Relaxed structures from a DFT study of an interstitial O2 molecule in amorphous In-Ga-Zn oxide (In:Ga:Zn = 3:1:2)

They can include metastable forms and reference structures, such as a clean host or a free molecule. Learned potentials proposed many of the starting structures, and made any amorphous part.

A periodic cell (Ga12In36O98Zn24, charge -2), relaxed in r2SCAN:
170
Lattice="12.8724 0 0 0 12.8724 0 0 0 12.8724" pbc="T T T"
O 8.278 9.272 0.042
O 0.726 3.137 0.105
O 4.707 1.896 0.333
O 8.989 5.136 0.261
In 2.484 11.958 0.254
Zn 8.194 11.223 0.392
In 11.574 11.931 0.369
Zn 2.482 2.058 0.538
In 1.555 7.482 0.474
O 4.267 10.999 0.545
Ga 11.746 2.321 0.892
O 12.806 5.699 0.893
In 5.664 0.163 1.055
Zn 8.359 2.163 1.202
O 12.449 0.648 1.309
Ga 11.839 8.819 1.318
O 7.457 6.999 1.378
In 4.86 3.782 1.51
Ga 4.764 7.252 1.552
O 10.405 7.657 1.641
Ga 0.938 4.288 1.708
Ga 7.799 5.252 1.684
O 2.729 3.626 1.781
O 2.359 0.52 1.928
O 10.114 2.068 1.9
O 2.969 7.182 1.878
O 7.123 3.613 1.964
In 7.304 8.975 1.957
O 11.419 10.492 1.952
O 7.222 11.025 1.992
Zn 11.46 5.973 2.159
O 0.562 8.517 2.198
O 7.234 0.971 2.274
O 5.371 5.688 2.335
Zn 4.358 10.473 2.362
O 12.47 3.109 2.488
O 5.336 8.711 2.588
O 10.123 4.633 2.697
O 4.996 12.295 2.924
In 0.531 0.85 3.216
O 4.809 2.523 3.284
O 9.019 5.428 3.295
O 1.261 5.207 3.352
Ga 10.698 2.843 3.495
In 3.648 0.843 3.614
In 1.949 7.944 3.611
O 3.189 9.801 3.7
In 7.081 12.257 3.692
In 6.824 2.567 3.781
O 8.117 8.653 3.815
O 11.724 6.748 3.911
In 9.882 7.613 3.86
Zn 2.621 3.86 3.977
O 0.827 11.771 3.975
In 12.205 10.276 4.124
Zn 5.578 5.727 4.251
O 11.605 1.303 4.384
O 2.043 1.937 4.542
O 8.942 11.763 4.534
O 8.938 2.65 4.559
In 4.951 8.857 4.741
O 10.43 9.397 4.842
O 4.057 4.7 4.917
O 3.401 7.333 4.922
O 6.438 10.564 4.931
In 12.812 5.375 4.973
Ga 8.424 10.051 4.976
Zn 10.518 12.665 5.041
O 11.213 3.94 5.087
O 6.844 4.285 5.15
O 0.813 9.044 5.132
O 6.886 0.92 5.191
O 6.13 7.236 5.282
In 2.246 10.798 5.294
In 8.984 4.645 5.416
O 3.557 12.562 5.473
O 9.279 6.717 5.793
O 11.715 11.438 5.937
Ga 8.299 1.665 6.091
O 1.672 4.885 6.058
Zn 5.226 3.839 6.224
Ga 3.184 5.969 6.154
Zn 5.211 11.571 6.175
In 11.577 2.272 6.348
O 4.049 9.965 6.37
O 9.927 0.974 6.595
In 2.833 1.331 6.649
In 7.54 7.463 6.728
O 4.784 2.11 6.827
O 12.587 6.559 6.791
O 8.431 9.562 6.816
Zn 10.777 7.153 6.939
Zn 10.367 10.307 6.914
O 0.295 1.031 7.264
O 9.272 3.96 7.345
In 0.68 8.467 7.284
O 1.45 10.608 7.296
O 4.501 5.329 7.409
O 2.529 7.338 7.561
O 12.4 3.682 7.721
Zn 4.083 8.591 7.717
O 11.429 8.904 7.693
O 7.636 2.024 7.806
Zn 0.825 5.269 7.771
O 6.125 11.908 7.84
In 12.673 11.883 7.808
O 2.393 2.833 8.012
O 6.083 8.369 8.011
O 7.339 5.818 8.161
In 5.809 1.086 8.287
O 10.675 11.769 8.406
O 3.254 0.219 8.494
Zn 9.54 0.723 8.521
Ga 0.698 2.421 8.464
Ga 7.683 3.878 8.524
In 7.139 10.221 8.528
Zn 5.605 6.501 8.686
O 10.184 6.528 8.695
In 10.705 4.372 8.933
In 2.81 11.111 8.978
In 3.808 4.208 9.051
O 10.643 2.17 9.195
O 1.875 5.126 9.322
O 5.964 3.553 9.36
O 3.43 9.132 9.462
O 0.453 8.156 9.552
In 10.787 8.393 9.66
O 8.823 9.601 9.716
O 0.827 11.463 9.699
Zn 8.554 6.286 9.798
O 8.442 12.689 9.814
O 8.809 4.299 10.018
In 2.368 7.175 9.954
O 4.363 6.256 10.107
O 0.477 2.091 10.236
O 5.366 0.985 10.317
Zn 3.315 1.126 10.296
In 10.041 11.433 10.402
O 12.132 4.625 10.487
O 6.077 10.134 10.473
Ga 11.515 1.884 10.75
O 3.361 3.1 10.783
O 11.322 9.949 10.941
O 3.619 11.48 10.929
Zn 5.546 11.995 10.889
Zn 0.714 0.017 11.011
In 1.33 3.99 11.114
O 7.429 7.073 11.114
Zn 7.499 9.033 11.147
In 0.516 9.707 11.075
O 11.664 0.092 11.181
O 10.344 7.048 11.257
In 5.654 2.838 11.425
Zn 8.146 0.612 11.499
In 4.245 9.502 11.543
O 1.517 6.1 11.71
Zn 5.645 6.303 11.655
In 12.18 6.229 11.765
O 2.297 8.783 11.844
O 2.25 0.763 11.915
Zn 9.111 3.734 11.858
O 7.738 2.324 12.183
O 10.806 2.702 12.206
O 6.774 12.343 12.351
O 5.543 4.593 12.527
O 9.62 12.112 12.464
O 12.554 8.235 12.569
O 0.631 11.231 12.585
O 5.03 7.871 12.691
In 8.996 7.229 12.798

A periodic cell (Ga12In36O98Zn24, charge -2), relaxed in HSE06:
170
Lattice="12.8724 0 0 0 12.8724 0 0 0 12.8724" pbc="T T T"
O 0.736 3.131 0.092
O 8.254 9.247 0.057
O 4.7 1.953 0.3
O 9.036 5.13 0.261
In 2.427 11.957 0.326
Zn 8.174 11.2 0.408
In 11.566 11.919 0.377
Zn 2.479 2.062 0.529
In 1.546 7.474 0.451
O 4.098 10.841 0.51
Ga 11.751 2.297 0.903
O 12.8 5.676 0.886
In 5.718 0.342 1.071
Zn 8.389 2.204 1.212
O 12.44 0.621 1.325
Ga 11.845 8.822 1.321
O 7.495 6.976 1.405
In 4.851 3.827 1.5
Ga 4.747 7.275 1.534
Ga 0.937 4.266 1.698
Ga 7.882 5.243 1.699
O 10.407 7.671 1.657
O 2.736 3.63 1.772
O 2.347 0.525 1.948
O 10.131 2.084 1.919
O 2.956 7.229 1.857
O 7.133 3.641 1.975
In 7.33 8.943 1.987
O 11.448 10.492 1.963
O 7.294 10.984 2.051
Zn 11.493 6.013 2.173
O 0.564 8.484 2.181
O 7.293 0.99 2.293
O 5.326 5.713 2.326
Zn 4.415 10.48 2.331
O 12.5 3.058 2.49
O 5.354 8.71 2.583
O 10.169 4.648 2.721
O 5.013 12.327 2.828
In 0.524 0.857 3.231
O 4.851 2.484 3.218
O 1.22 5.161 3.345
O 9.078 5.404 3.305
Ga 10.722 2.851 3.508
In 3.659 0.844 3.603
In 1.978 8.026 3.586
O 3.217 9.845 3.698
In 7.093 12.263 3.683
In 6.838 2.589 3.782
O 8.124 8.633 3.848
O 11.724 6.768 3.932
In 9.897 7.628 3.885
Zn 2.585 3.865 3.998
O 0.821 11.785 3.993
In 12.205 10.296 4.147
Zn 5.555 5.739 4.238
O 11.607 1.307 4.401
O 2.068 1.922 4.549
O 8.946 2.67 4.575
O 8.926 11.771 4.571
In 4.944 8.865 4.731
O 10.43 9.42 4.833
O 4.053 4.69 4.907
O 3.394 7.338 4.888
O 6.426 10.576 4.908
In 12.808 5.389 4.968
Ga 8.404 10.059 4.98
O 11.231 3.939 5.096
O 6.845 4.292 5.143
O 0.823 9.071 5.121
Zn 10.507 12.675 5.069
O 6.898 0.937 5.167
O 6.108 7.247 5.284
In 2.253 10.815 5.295
In 8.98 4.647 5.432
O 3.578 12.571 5.45
O 9.271 6.712 5.804
O 11.704 11.439 5.949
O 1.669 4.902 6.033
Ga 8.293 1.679 6.094
Ga 3.178 5.983 6.135
Zn 5.22 3.843 6.221
Zn 5.221 11.561 6.179
In 11.574 2.278 6.353
O 4.049 9.967 6.355
O 9.92 0.998 6.607
In 2.869 1.33 6.648
In 7.524 7.467 6.711
O 4.802 2.107 6.847
O 12.592 6.563 6.783
O 8.409 9.555 6.813
Zn 10.362 10.29 6.917
Zn 10.777 7.128 6.961
O 0.251 1.023 7.279
In 0.679 8.466 7.28
O 1.445 10.618 7.285
O 9.272 3.968 7.353
O 4.477 5.319 7.399
O 2.527 7.346 7.532
O 12.392 3.671 7.734
Zn 4.072 8.605 7.715
O 11.419 8.888 7.698
O 7.617 2.043 7.797
Zn 0.826 5.253 7.753
O 6.147 11.901 7.84
In 12.668 11.879 7.809
O 2.374 2.837 7.97
O 6.078 8.361 8.005
O 7.341 5.825 8.146
In 5.824 1.07 8.289
O 10.681 11.764 8.415
O 3.243 0.217 8.479
Zn 9.571 0.713 8.534
Ga 0.697 2.403 8.459
Ga 7.681 3.883 8.525
In 7.119 10.196 8.542
Zn 5.594 6.48 8.664
O 10.193 6.513 8.718
In 10.703 4.356 8.948
In 3.782 4.206 9.039
In 2.797 11.116 8.973
O 10.639 2.175 9.227
O 1.866 5.128 9.317
O 5.96 3.588 9.362
O 3.417 9.149 9.449
O 0.47 8.162 9.522
In 10.766 8.385 9.658
O 8.808 9.597 9.716
O 0.822 11.451 9.692
Zn 8.542 6.273 9.791
O 8.467 12.699 9.839
O 8.805 4.293 10.016
In 2.359 7.178 9.952
O 4.346 6.258 10.085
O 0.483 2.083 10.232
O 5.397 0.998 10.312
Zn 3.338 1.084 10.323
In 10.039 11.421 10.404
O 12.118 4.617 10.501
O 6.073 10.129 10.485
Ga 11.532 1.875 10.761
O 3.344 3.086 10.751
O 11.322 9.937 10.905
O 3.643 11.506 10.876
Zn 5.553 11.995 10.911
Zn 0.711 12.857 11.025
In 1.319 3.989 11.101
O 7.437 7.058 11.123
In 0.504 9.69 11.059
O 11.662 0.086 11.199
Zn 7.48 9.014 11.156
O 10.354 7.062 11.273
In 5.651 2.87 11.395
Zn 8.142 0.593 11.528
In 4.202 9.524 11.549
Zn 5.623 6.312 11.641
O 1.492 6.088 11.702
In 12.168 6.215 11.777
O 2.273 8.736 11.786
O 2.251 0.725 11.939
Zn 9.125 3.722 11.851
O 7.739 2.318 12.198
O 10.817 2.68 12.22
O 6.743 12.351 12.41
O 5.524 4.598 12.509
O 9.619 12.066 12.471
O 12.546 8.23 12.569
O 0.61 11.212 12.579
O 5.014 7.874 12.673
In 8.997 7.225 12.797
